Relaxed point defects in AgGeSiP3 (Cm)

Each is one defect in a periodic cell, named by the atoms that it adds and removes. Nearby atoms may have rearranged, and its site needn't be the most stable one. Unless it was free, the lattice is the bulk crystal's, which may come from another functional.

One interstitial Mg atom (Ag9Ge9MgP27Si9, charge +2), loosely relaxed in r2SCAN:
55
Lattice="0 -11.2605 0 10.2995 0 5.0327 -8.8144 -5.6303 5.0559" pbc="T T T"
Ag -0.063 -11.069 0.049
P -0.635 -5.594 1.445
P -0.642 -1.806 1.477
P -0.715 -9.265 1.589
Ge -2.916 -1.926 1.688
Ge 3.378 -0.067 1.692
P -3.677 -11.305 2.926
P 2.763 -9.433 2.917
P -3.714 -7.519 2.876
P 2.734 -5.692 2.892
P -3.687 -3.809 2.87
P 2.699 -1.936 2.938
Si 0.598 -9.467 3.35
Si 0.5 -5.678 3.302
Si 0.467 -1.957 3.345
Si 6.863 -0.111 3.374
Mg -1.977 -9.188 4.033
P 6.288 -9.467 4.496
P 6.342 -5.722 4.536
P -6.401 -13.232 4.588
P 0.007 -11.333 4.618
P -6.394 -9.459 4.606
P 0.039 -7.578 4.614
P -6.426 -5.687 4.62
P 0 -3.851 4.583
P 6.353 -1.977 4.601
Ag -2.428 -3.727 4.903
Ag 3.913 -13.038 5.024
Ag -2.495 -6.902 5.029
Ag 3.912 -5.51 4.996
Ag 10.284 -3.632 5.033
Ag 3.881 -9.249 5.061
Ag -2.524 -11.314 5.214
P -3.1 -13.235 6.488
P 3.289 -11.216 6.512
P -3.087 -9.227 6.511
P 3.267 -7.425 6.531
P 3.272 -3.716 6.506
Ge 7.238 -9.433 6.588
Ge -5.385 -13.19 6.699
Ge -5.396 -9.418 6.724
Ge 7.378 -5.646 6.66
P -3.187 -5.361 6.686
Ge 0.998 -3.805 6.716
Ge 1.014 -11.306 6.76
Ge 0.998 -7.531 6.79
P 0.268 -13.205 7.948
P 0.284 -9.432 7.985
P 0.264 -5.655 7.999
Si -1.954 -13.196 8.347
Si 4.384 -11.328 8.397
Si -1.939 -9.451 8.382
Si 4.356 -7.552 8.415
Si 4.39 -3.824 8.369
Ag 1.464 -13.046 10.04

One interstitial Mg atom (Ag9Ge9MgP27Si9), loosely relaxed in r2SCAN:
55
Lattice="0 -11.2605 0 10.2995 0 5.0327 -8.8144 -5.6303 5.0559" pbc="T T T"
Ag 0.069 -7.346 0.099
P -0.625 -9.306 1.543
P -0.693 -5.523 1.511
P -0.66 -1.8 1.492
Ge -2.939 -13.129 1.688
Ge -2.91 -9.372 1.734
Ge 3.349 -3.789 1.697
Ge 3.369 -0.102 1.733
P 2.583 -5.7 2.71
P -3.672 -11.255 2.926
P -3.693 -7.499 2.935
P -3.719 -3.753 2.875
P 2.647 -1.956 2.936
P 2.675 -9.522 2.989
Si 0.486 -9.457 3.428
Mg 4.18 -7.411 3.448
Si 0.475 -5.629 3.366
Si 0.439 -1.914 3.37
P 6.351 -5.747 4.55
P -6.308 -13.135 4.619
P -6.406 -9.411 4.578
P 6.402 -9.433 4.601
P -0.028 -7.548 4.602
P -6.407 -5.662 4.596
P -0.016 -3.782 4.62
P 6.364 -1.94 4.589
P -0.065 -11.34 4.65
Ag -2.388 -14.884 4.937
Ag 3.82 -5.238 4.886
Ag 3.92 -13.019 4.983
Ag 10.261 -11.105 5.03
Ag -2.487 -11.017 5.028
Ag -2.478 -7.344 5.036
Ag 3.916 -9.339 5.169
Ge -4.797 -14.36 5.968
P 3.277 -11.241 6.522
P -3.171 -9.257 6.541
P 3.276 -7.36 6.477
P 3.237 -3.63 6.521
P -2.947 -12.959 6.572
P -3.132 -5.541 6.565
Ge 0.998 -11.276 6.745
Ge 0.982 -7.518 6.713
Ge 7.33 -5.635 6.719
Ge 0.99 -3.773 6.743
P 0.241 -9.4 7.957
P 0.262 -5.662 7.976
P 0.438 -13.169 8.051
Si 4.343 -14.994 8.379
Si -1.76 -13.241 8.38
Si 4.399 -11.28 8.389
Si -1.994 -9.437 8.366
Si 4.374 -7.522 8.378
Si -1.966 -5.698 8.392
Ag 1.441 -9.24 10.054

One interstitial Mg atom (Ag9Ge9MgP27Si9, charge +1, atomic moments summing to 0.5 μB), relaxed in r2SCAN:
55
Lattice="0 -11.2605 0 10.2995 0 5.0327 -8.8144 -5.6303 5.0559" pbc="T T T"
Ag -0.012 -3.613 0.007
Ag -0.089 -11.053 0.065
P -0.624 -5.575 1.458
P -0.648 -1.797 1.496
P -0.711 -9.248 1.627
Ge -2.928 -1.933 1.701
Ge 3.37 -0.056 1.696
P -3.698 -11.324 2.935
P -3.725 -7.544 2.862
P 2.748 -5.687 2.889
P -3.698 -3.826 2.867
P 2.696 -1.935 2.931
P 2.798 -9.433 2.961
Si 0.523 -5.679 3.316
Si 0.621 -9.459 3.36
Si 0.475 -1.956 3.365
Si 6.853 -0.099 3.371
Mg -1.971 -9.192 4.003
P 6.256 -9.455 4.455
P 6.359 -5.723 4.523
P -6.424 -13.25 4.597
P 0.018 -11.327 4.598
P -6.385 -9.464 4.598
P 0.047 -7.582 4.581
P -6.444 -5.686 4.619
P 0.006 -3.855 4.572
P 6.368 -1.978 4.596
Ag -2.428 -3.741 4.899
Ag 3.919 -13.03 5.014
Ag -2.486 -6.901 5.003
Ag 3.928 -5.49 4.996
Ag 3.871 -9.236 5.119
Ag -2.533 -11.313 5.199
P -3.102 -13.235 6.475
P 3.291 -11.221 6.526
P -3.055 -9.218 6.498
P 3.258 -7.386 6.549
P 3.263 -3.7 6.51
Ge 7.226 -9.462 6.552
Ge -5.388 -13.203 6.707
Ge 1.01 -11.314 6.747
Ge -5.373 -9.414 6.714
Ge 7.381 -5.664 6.664
P -3.192 -5.385 6.673
Ge 0.986 -3.806 6.716
Ge 0.983 -7.521 6.773
P 0.266 -13.209 7.951
P 0.304 -9.434 7.98
P 0.253 -5.655 8.003
Si -1.958 -13.203 8.337
Si 4.381 -11.349 8.416
Si -1.916 -9.453 8.377
Si 4.359 -7.548 8.425
Si 4.379 -3.829 8.375
Ag 1.438 -13.047 10.06
